Relaxed structures: Fm-3m Xe(110) on P3221 SiO2(01-11)

4 cells of Xe(110) on 3 of SiO2(01-11), with [1-12] along [1-213]; the film is strained by −2.5% and −3.2% in the plane and +2.9% along its normal. The learned potential PET-MAD placed the film on the substrate, for up to three pairs of terminations. DFT then relaxed up to 6 Å on each side of the interface, with the rest of the substrate held and the rest of the film rigid, and the same atoms of each slab alone.

The interface (O108Si54Xe36), relaxed in r2SCAN+rVV10:
198
Lattice="-2.437 6.8404 0 -12.185 -6.8404 0 0 0 53.76" pbc="T T F"
O -13.514 -1.362 6.961
O -8.64 -1.362 6.961
O -3.766 -1.362 6.961
O -10.377 -3.368 7.761
O -7.94 3.472 7.761
O -3.065 3.472 7.761
Si -9.454 -2.025 8.076
Si -4.58 -2.025 8.076
Si -2.143 4.815 8.076
O -12.298 -5.225 8.226
O -9.861 1.616 8.226
O -4.987 1.616 8.226
Si -10.875 -4.575 8.646
Si -8.438 2.265 8.646
Si -3.564 2.265 8.646
O -12.319 0.99 8.774
O -7.445 0.99 8.774
O -2.571 0.99 8.774
O -10.539 -0.976 8.865
O -5.665 -0.976 8.865
Si -10.815 0.562 8.931
Si -5.941 0.562 8.931
Si -1.067 0.562 8.931
O -3.228 5.864 8.865
O -13.479 -2.534 9.434
O -8.605 -2.534 9.434
O -6.168 4.306 9.434
O -11.085 -4.132 10.207
O -8.648 2.708 10.207
O -3.774 2.708 10.207
O -10.47 0.84 10.877
O -5.596 0.84 10.877
O -0.722 0.84 10.877
Si -13.465 -2.137 10.965
Si -8.591 -2.137 10.965
Si -6.154 4.703 10.965
O -12.473 -0.868 11.248
O -7.599 -0.867 11.248
O -2.725 -0.868 11.248
Si -12.012 -4.604 11.399
Si -9.575 2.236 11.399
Si -4.701 2.236 11.399
O -10.006 -1.704 11.6
O -5.132 -1.704 11.6
O -2.695 5.136 11.6
O -13.042 -3.454 11.828
O -8.168 -3.454 11.828
Si -11.025 -0.511 11.819
Si -6.151 -0.511 11.819
Si -1.277 -0.511 11.819
O -5.731 3.386 11.828
O -11.078 -4.918 12.654
O -8.641 1.922 12.654
O -3.767 1.922 12.654
O -11.078 -0.194 13.395
O -6.204 -0.194 13.395
O -1.33 -0.194 13.395
Si -11.053 -4.657 14.25
Si -8.616 2.183 14.25
Si -3.742 2.183 14.25
O -12.947 -1.725 14.398
O -8.073 -1.725 14.398
O -3.199 -1.725 14.398
O -10.093 -3.396 14.57
O -7.656 3.445 14.57
O -2.782 3.444 14.57
Si -12.012 -0.438 14.685
Si -7.138 -0.438 14.685
Si -2.264 -0.438 14.685
O -12.53 -4.321 14.8
O -10.093 2.519 14.8
O -5.219 2.519 14.8
O -12.947 0.849 14.973
O -8.073 0.849 14.973
O -3.199 0.849 14.973
Si -13.49 -3.06 15.121
Si -8.616 -3.06 15.121
Si -6.179 3.78 15.121
O -11.078 -0.683 15.976
O -6.204 -0.683 15.976
O -1.33 -0.683 15.976
O -13.515 -2.799 16.716
O -8.641 -2.799 16.716
O -6.204 4.042 16.716
Si -11.053 -0.421 17.571
Si -6.179 -0.421 17.571
Si -1.305 -0.421 17.571
O -10.51 -4.33 17.72
O -8.073 2.51 17.72
O -3.199 2.51 17.72
O -10.093 0.84 17.892
O -5.219 0.84 17.892
O -0.345 0.84 17.892
Si -9.575 -3.043 18.007
Si -7.138 3.797 18.007
Si -2.264 3.797 18.007
O -12.53 -0.085 18.122
O -7.656 -0.085 18.122
O -2.782 -0.085 18.122
O -10.51 -1.756 18.294
O -5.636 -1.756 18.294
O -3.199 5.085 18.294
Si -11.053 -5.665 18.442
Si -8.616 1.176 18.442
Si -3.742 1.176 18.442
O -8.641 -3.287 19.297
O -6.204 3.553 19.297
O -1.33 3.553 19.297
O -11.078 -5.403 20.038
O -8.641 1.437 20.038
O -3.767 1.437 20.038
O -10.598 -0.094 20.725
Si -13.473 -3.011 20.895
Si -8.646 -3.024 20.901
Si -6.126 3.921 20.874
O -7.609 -1.799 21.096
O -12.556 -1.738 21.125
O -0.63 -0.065 21.099
O -5.762 -0.011 21.122
O -5.072 5.103 21.074
Si -9.684 1.139 21.219
O -10.169 -2.667 21.292
Si -4.678 1.146 21.337
Si -11.84 -5.665 21.415
O -5.126 -2.563 21.47
O -2.751 4.122 21.485
O -8.139 -4.407 21.561
Si -11.062 -1.356 21.624
O -12.882 -4.332 21.846
Si -6.236 -1.414 21.825
O -5.587 2.558 21.819
Si -3.663 5.447 21.812
O -8.781 0.727 22.475
O -3.668 0.749 22.492
O -10.784 -5.797 22.599
O -11.05 -0.892 23.136
O -6.385 -1.261 23.425
O -3.727 5.772 23.354
O -8.609 -2.575 23.485
Si -1.002 2.725 23.849
Si -5.997 2.81 23.751
O -5.782 4.36 23.821
O -7.501 2.386 23.941
O -12.713 -2.643 23.969
Si -8.645 1.228 24.008
O -2.544 2.437 24.017
Si -3.54 1.156 24.074
Si -10.791 -5.721 24.263
Si -7.705 -1.52 24.401
O -5.014 1.751 24.41
O -12.366 -5.319 24.478
O -9.991 1.88 24.53
Si -11.677 -1.437 24.581
Si -8.561 -3.692 24.724
Si -4.659 5.341 24.679
O -9.969 -4.457 24.806
O -12.789 -0.253 24.911
O -8.171 -0.051 24.851
O -3.097 -0.095 24.927
O -7.673 -2.608 25.631
O -10.604 -1.866 25.583
O -3.975 4.608 25.819
Xe -2.644 6.71 28.278
Xe -7.523 -0.184 28.448
Xe -9.822 -3.719 28.462
Xe -5.067 3.146 28.63
Xe -11.139 -0.193 30.705
Xe -1.366 3.243 30.731
Xe -3.779 -0.228 30.787
Xe -8.703 3.233 30.795
Xe -9.906 -3.553 32.996
Xe -7.46 -0.181 33.012
Xe -5.018 3.219 33.023
Xe -2.54 6.663 32.968
Xe -11.118 -0.173 35.202
Xe -3.807 -0.173 35.202
Xe -8.681 3.247 35.202
Xe -1.37 3.247 35.202
Xe -9.899 -3.593 37.429
Xe -7.462 -0.173 37.429
Xe -5.025 3.247 37.429
Xe -2.588 6.667 37.429
Xe -11.118 -0.173 39.656
Xe -3.807 -0.173 39.656
Xe -8.681 3.247 39.656
Xe -1.37 3.247 39.656
Xe -9.879 -3.585 41.925
Xe -7.442 -0.164 41.925
Xe -5.005 3.256 41.925
Xe -2.568 6.676 41.925
Xe -11.094 -0.167 44.191
Xe -3.783 -0.167 44.191
Xe -8.657 3.253 44.191
Xe -1.346 3.253 44.191
Xe -9.901 -3.587 46.528
Xe -7.464 -0.167 46.528
Xe -5.027 3.253 46.528
Xe -2.59 6.673 46.528

The strained slab of Fm-3m Xe(110) alone (Xe36), relaxed in r2SCAN+rVV10:
36
Lattice="-2.437 6.8404 0 -12.185 -6.8404 0 0 0 32" pbc="T T F"
Xe -9.915 -3.559 6.905
Xe -7.46 -0.151 6.902
Xe -5.032 3.281 6.935
Xe -2.613 6.711 6.904
Xe -11.133 -0.141 9.226
Xe -8.689 3.273 9.226
Xe -3.823 -0.138 9.264
Xe -1.386 3.284 9.251
Xe -9.91 -3.562 11.483
Xe -7.473 -0.142 11.493
Xe -5.044 3.274 11.508
Xe -2.598 6.691 11.498
Xe -11.12 -0.137 13.772
Xe -3.809 -0.137 13.772
Xe -8.683 3.283 13.772
Xe -1.372 3.283 13.772
Xe -9.901 -3.557 15.999
Xe -7.464 -0.137 15.999
Xe -5.027 3.283 15.999
Xe -2.59 6.703 15.999
Xe -11.12 -0.137 18.226
Xe -3.809 -0.137 18.226
Xe -8.683 3.283 18.226
Xe -1.372 3.283 18.226
Xe -9.881 -3.549 20.495
Xe -7.444 -0.129 20.495
Xe -5.007 3.291 20.495
Xe -2.57 6.712 20.495
Xe -11.096 -0.131 22.762
Xe -3.785 -0.131 22.762
Xe -8.659 3.289 22.762
Xe -1.348 3.289 22.762
Xe -9.903 -3.552 25.098
Xe -7.466 -0.132 25.098
Xe -5.029 3.289 25.098
Xe -2.592 6.709 25.098
